Relaxed structures from a DFT study of a recoiling N atom in Si3N4; β-Si3N4 structure, on a threefold axis, bonded to 3 Si, 182-atom cell at 0 K, 40° from pointing at a bonded neighbour, on a line that passes 0.4 Å from the Si atom 4.3 Å ahead

They can include metastable forms, forms that only their symmetry keeps from distorting, and reference structures, such as a clean host or a free molecule. Many lattices were held, and may come from another functional. Learned potentials proposed many of the starting structures, and made any amorphous part.

A supercell after a recoil (104 N and 78 Si atoms), relaxed in r2SCAN:
182
Lattice="11.4032 6.5836 0 11.4032 -6.5836 2.9051 7.6021 0 -11.6204" pbc="T T T"
N 12.708 -0.232 -10.853
Si 9.946 1.134 -10.873
Si 12.911 1.487 -10.863
N 16.128 2.149 -10.862
N 11.322 2.162 -10.862
Si 18.698 3.888 -10.864
N 20.281 4.595 -10.862
N 11.301 -2.223 -9.402
N 14.109 -2.183 -9.387
N 18.921 -2.217 -9.368
Si 9.712 -1.538 -9.41
Si 17.337 -1.537 -9.417
Si 12.685 -1.183 -9.4
Si 20.304 -1.183 -9.42
N 9.875 0.192 -9.418
N 17.498 0.183 -9.418
N 25.097 0.194 -9.369
N 13.741 1.933 -9.409
N 21.324 1.931 -9.412
Si 15.321 2.637 -9.41
Si 22.91 2.642 -9.392
N 15.114 4.348 -9.407
N 17.888 4.391 -9.416
Si 16.482 5.401 -9.41
N 20 -4.349 -7.982
Si 22.503 -2.713 -7.973
N 24.091 -2.047 -7.97
N 12.663 -0.222 -7.963
N 20.283 -0.245 -7.959
Si 9.943 1.133 -7.962
Si 17.524 1.155 -7.986
Si 12.899 1.489 -7.957
Si 20.444 1.5 -7.984
N 16.113 2.135 -7.954
N 11.314 2.17 -7.961
N 18.877 2.193 -8.005
Si 18.693 3.908 -7.96
N 20.277 4.606 -7.958
N 16.536 6.342 -7.959
Si 16.727 -5.078 -7.929
N 15.125 -4.406 -7.895
Si 14.912 -2.684 -7.924
N 16.539 -2.006 -7.949
N 27.913 -0.219 -7.945
Si 25.126 1.14 -7.89
N 23.705 2.147 -7.93
N 21.207 2.001 -6.552
N 17.715 -4.692 -6.533
Si 19.215 -3.871 -6.52
N 11.31 -2.234 -6.487
N 21.693 -2.191 -6.51
N 14.175 -2.021 -6.531
Si 24.914 -1.606 -6.513
Si 9.716 -1.541 -6.501
Si 17.245 -1.444 -6.495
Si 12.687 -1.17 -6.505
Si 20.284 -1.186 -6.506
N 25.013 0.101 -6.508
N 9.875 0.19 -6.509
N 17.557 0.225 -6.521
N 13.735 1.927 -6.502
Si 15.314 2.633 -6.499
Si 22.818 2.618 -6.508
N 15.111 4.345 -6.505
N 17.887 4.39 -6.502
Si 13.508 4.979 -6.488
Si 16.479 5.4 -6.501
N 20 -4.342 -5.054
N 14.19 -4.24 -5.054
N 15.608 -4.152 -5.069
N 24.088 -2.047 -5.051
N 5.087 -0.234 -5.052
N 20.308 -0.228 -5.061
Si 20.468 1.519 -5.053
N 11.313 2.168 -5.057
Si 16.915 -5.144 -5.044
Si 22.495 -2.708 -5.043
Si 14.898 -2.629 -5.046
N 8.875 -1.981 -5.05
N 16.501 -1.772 -5.038
N 12.665 -0.226 -5.048
Si 24.737 0.975 -5.047
Si 9.94 1.13 -5.046
Si 17.526 1.153 -5.025
Si 12.896 1.486 -5.047
N 23.276 1.86 -5.049
N 16.11 2.136 -5.042
N 8.59 2.21 -5.027
N 18.883 2.193 -5.048
Si 11.094 3.877 -5.039
Si 18.693 3.906 -5.045
N 12.688 4.537 -5.031
N 18.926 -2.199 -3.651
N 17.706 -4.755 -3.559
Si 11.413 -3.971 -3.588
Si 19.187 -3.908 -3.577
N 11.312 -2.24 -3.605
N 21.705 -2.179 -3.592
N 14.172 -2.027 -3.566
Si 9.721 -1.545 -3.599
Si 17.344 -1.483 -3.586
Si 5.073 -1.175 -3.596
Si 12.689 -1.172 -3.59
Si 20.306 -1.158 -3.59
N 25.013 0.102 -3.587
N 9.894 0.181 -3.597
N 17.544 0.23 -3.558
N 6.151 1.934 -3.604
N 13.73 1.93 -3.593
N 21.203 1.999 -3.551
Si 15.303 2.647 -3.587
Si 7.731 2.658 -3.592
N 10.296 4.4 -3.592
N 15.101 4.363 -3.594
N 17.886 4.4 -3.591
Si 13.514 5.051 -3.6
Si 13.726 -5.442 -2.202
Si 16.725 -5.095 -2.164
N 12.298 -4.444 -2.167
N 15.127 -4.406 -2.202
Si 14.929 -2.673 -2.171
Si 5.305 1.494 -2.153
Si 7.289 -2.673 -2.133
N 8.878 -1.982 -2.143
N 16.531 -1.998 -2.143
N 5.103 -0.228 -2.143
N 12.667 -0.221 -2.133
N 20.31 -0.22 -2.134
Si 9.928 1.133 -2.147
Si 17.512 1.157 -2.105
Si 12.888 1.494 -2.142
Si 20.443 1.51 -2.106
N 8.532 2.16 -2.139
N 11.303 2.181 -2.148
N 16.108 2.16 -2.131
N 18.872 2.2 -2.083
Si 11.098 3.896 -2.142
N 12.681 4.601 -2.143
N 13.698 -6.39 -0.721
N 9.918 -4.63 -0.676
Si 11.51 -3.942 -0.705
N 6.491 -2.178 -0.675
N 11.309 -2.224 -0.684
N 14.108 -2.191 -0.706
N 18.921 -2.211 -0.689
Si 9.719 -1.542 -0.694
Si 17.333 -1.534 -0.684
Si 5.082 -1.173 -0.687
Si 12.693 -1.185 -0.701
Si 20.297 -1.171 -0.682
N 2.286 0.193 -0.704
N 9.894 0.181 -0.696
N 17.495 0.192 -0.664
N 6.142 1.935 -0.697
N 13.73 1.946 -0.692
Si 7.718 2.655 -0.693
Si 15.309 2.658 -0.678
N 10.287 4.394 -0.69
N 15.103 4.373 -0.684
Si 13.514 5.05 -0.694
Si 13.733 -5.448 0.734
N 12.33 -4.426 0.745
N 15.117 -4.409 0.745
Si 14.911 -2.692 0.744
Si 9.925 1.132 0.747
N 11.305 2.17 0.748
Si 7.299 -2.691 0.775
N 8.891 -1.997 0.765
N 16.495 -1.99 0.763
N 12.713 -0.236 0.756
N 20.32 -0.222 0.769
Si 17.524 1.136 0.796
Si 12.893 1.49 0.751
Si 20.5 1.501 0.78
N 16.122 2.158 0.775
N 18.908 2.177 0.798
N 9.95 -4.639 2.226
Si 11.531 -3.932 2.198
N 14.104 -2.192 2.201
N 18.911 -2.212 2.219
Si 17.319 -1.533 2.22
Si 20.289 -1.169 2.221

A supercell after a recoil (104 N and 78 Si atoms), relaxed in r2SCAN:
182
Lattice="11.4032 6.5836 0 11.4032 -6.5836 2.9051 7.6021 0 -11.6204" pbc="T T T"
N 12.722 -0.226 -10.874
Si 9.935 1.153 -10.861
Si 12.917 1.498 -10.866
N 11.329 2.177 -10.866
N 16.141 2.167 -10.868
Si 18.707 3.89 -10.866
N 20.288 4.598 -10.865
N 14.038 -2.243 -9.457
N 11.292 -2.227 -9.414
Si 9.714 -1.527 -9.413
Si 17.289 -1.509 -9.385
Si 12.67 -1.186 -9.43
Si 20.28 -1.186 -9.395
N 9.907 0.197 -9.415
N 17.511 0.206 -9.414
N 25.115 0.181 -9.418
N 13.76 1.944 -9.413
N 21.344 1.904 -9.404
Si 22.918 2.636 -9.413
Si 15.336 2.671 -9.416
N 15.133 4.388 -9.413
N 17.897 4.388 -9.415
Si 16.513 5.434 -9.411
N 18.875 -2.213 -9.327
N 15.129 -4.436 -7.988
N 19.955 -4.38 -7.958
Si 14.792 -2.761 -7.997
Si 22.526 -2.69 -7.958
N 24.11 -1.987 -7.958
N 16.327 -1.879 -7.965
N 12.724 -0.24 -7.971
N 27.975 -0.199 -7.952
Si 25.137 1.12 -7.962
Si 9.94 1.151 -7.965
Si 17.574 1.19 -7.991
Si 12.924 1.486 -7.96
N 23.722 2.122 -7.97
N 11.338 2.17 -7.956
N 16.149 2.171 -7.964
N 18.951 2.193 -7.971
Si 18.713 3.904 -7.967
N 20.275 4.623 -7.966
N 16.555 6.41 -7.974
Si 16.742 -5.051 -7.948
N 20.272 -0.279 -7.927
Si 20.516 1.451 -7.946
N 13.895 -2.4 -6.586
N 17.583 -4.495 -6.513
Si 19.201 -3.738 -6.507
N 11.253 -2.231 -6.514
N 21.749 -2.187 -6.501
Si 9.69 -1.525 -6.508
Si 24.942 -1.527 -6.503
Si 20.232 -1.32 -6.501
Si 12.635 -1.212 -6.532
Si 16.572 -1.085 -6.491
N 9.896 0.198 -6.513
N 17.584 0.249 -6.535
N 25.127 0.195 -6.501
N 13.772 1.927 -6.506
N 21.353 1.905 -6.507
Si 22.928 2.642 -6.51
Si 15.344 2.673 -6.505
N 15.132 4.39 -6.516
N 17.898 4.392 -6.517
Si 13.541 5.064 -6.506
Si 16.512 5.439 -6.523
N 15.417 -0.87 -5.261
Si 16.713 -5.007 -5.072
N 12.32 -4.446 -5.053
N 19.96 -4.384 -5.057
N 15.116 -4.345 -5.067
Si 22.541 -2.696 -5.051
Si 14.809 -2.588 -5.074
N 8.866 -1.969 -5.053
N 12.694 -0.263 -5.068
N 20.277 -0.285 -5.075
N 5.141 -0.218 -5.059
Si 9.947 1.135 -5.053
Si 25.161 1.167 -5.055
Si 20.509 1.449 -5.069
Si 12.924 1.464 -5.06
N 11.337 2.164 -5.056
N 16.162 2.191 -5.052
N 18.937 2.177 -5.06
Si 11.128 3.883 -5.052
Si 18.703 3.891 -5.061
N 12.705 4.601 -5.055
N 16.613 -2.051 -5.004
N 24.118 -1.988 -5.049
Si 17.553 1.165 -5.036
N 8.544 2.153 -5.048
N 17.549 -4.606 -3.6
Si 11.517 -3.948 -3.604
Si 19.146 -3.943 -3.598
N 14.012 -2.279 -3.554
N 11.284 -2.232 -3.596
N 18.956 -2.229 -3.612
N 21.733 -2.194 -3.6
Si 9.709 -1.538 -3.6
Si 5.098 -1.173 -3.609
Si 12.667 -1.196 -3.591
Si 20.332 -1.184 -3.6
N 9.908 0.185 -3.601
N 17.554 0.194 -3.593
N 25.13 0.203 -3.604
N 13.752 1.928 -3.605
N 21.342 1.906 -3.615
N 6.146 1.954 -3.601
Si 7.73 2.654 -3.6
Si 15.329 2.654 -3.602
N 10.306 4.38 -3.605
N 15.118 4.372 -3.601
N 17.895 4.382 -3.607
Si 13.53 5.052 -3.598
Si 17.398 -1.521 -3.541
Si 16.714 -5.077 -2.15
Si 7.301 -2.695 -2.156
N 5.124 -0.222 -2.156
Si 9.937 1.134 -2.151
Si 5.307 1.503 -2.15
Si 12.909 1.488 -2.151
Si 20.508 1.489 -2.154
N 11.32 2.171 -2.15
Si 13.737 -5.443 -2.146
N 12.321 -4.443 -2.144
N 15.124 -4.412 -2.135
Si 14.899 -2.702 -2.148
N 8.881 -1.985 -2.143
N 16.492 -1.98 -2.141
N 12.706 -0.234 -2.145
N 20.338 -0.236 -2.148
Si 17.54 1.141 -2.141
N 8.541 2.162 -2.149
N 16.136 2.156 -2.148
N 18.921 2.175 -2.149
Si 11.111 3.886 -2.149
N 12.692 4.595 -2.149
N 13.707 -6.392 -0.69
N 9.935 -4.633 -0.7
Si 11.519 -3.934 -0.696
N 6.489 -2.198 -0.711
N 11.306 -2.218 -0.675
N 14.101 -2.192 -0.688
N 18.92 -2.212 -0.699
Si 9.716 -1.537 -0.687
Si 17.325 -1.538 -0.683
Si 5.091 -1.174 -0.707
Si 12.692 -1.182 -0.691
Si 20.31 -1.179 -0.694
N 2.29 0.196 -0.69
N 9.899 0.186 -0.698
N 17.51 0.185 -0.694
N 13.742 1.934 -0.694
N 6.15 1.953 -0.699
Si 7.732 2.664 -0.699
Si 15.322 2.651 -0.697
N 10.302 4.388 -0.699
N 15.112 4.37 -0.698
Si 13.522 5.052 -0.695
Si 7.291 -2.7 0.738
Si 9.934 1.142 0.746
N 18.916 2.172 0.744
Si 13.733 -5.44 0.76
N 12.332 -4.413 0.761
N 15.118 -4.406 0.763
Si 14.904 -2.69 0.763
N 8.872 -1.975 0.772
N 16.493 -1.993 0.765
N 12.701 -0.241 0.767
N 20.342 -0.224 0.755
Si 17.533 1.135 0.756
Si 12.902 1.483 0.759
Si 20.507 1.501 0.753
N 16.127 2.148 0.753
N 11.317 2.175 0.752
N 9.94 -4.617 2.201
Si 11.522 -3.925 2.215
N 14.093 -2.192 2.216
N 18.932 -2.202 2.212
Si 17.337 -1.539 2.21
Si 20.316 -1.16 2.216
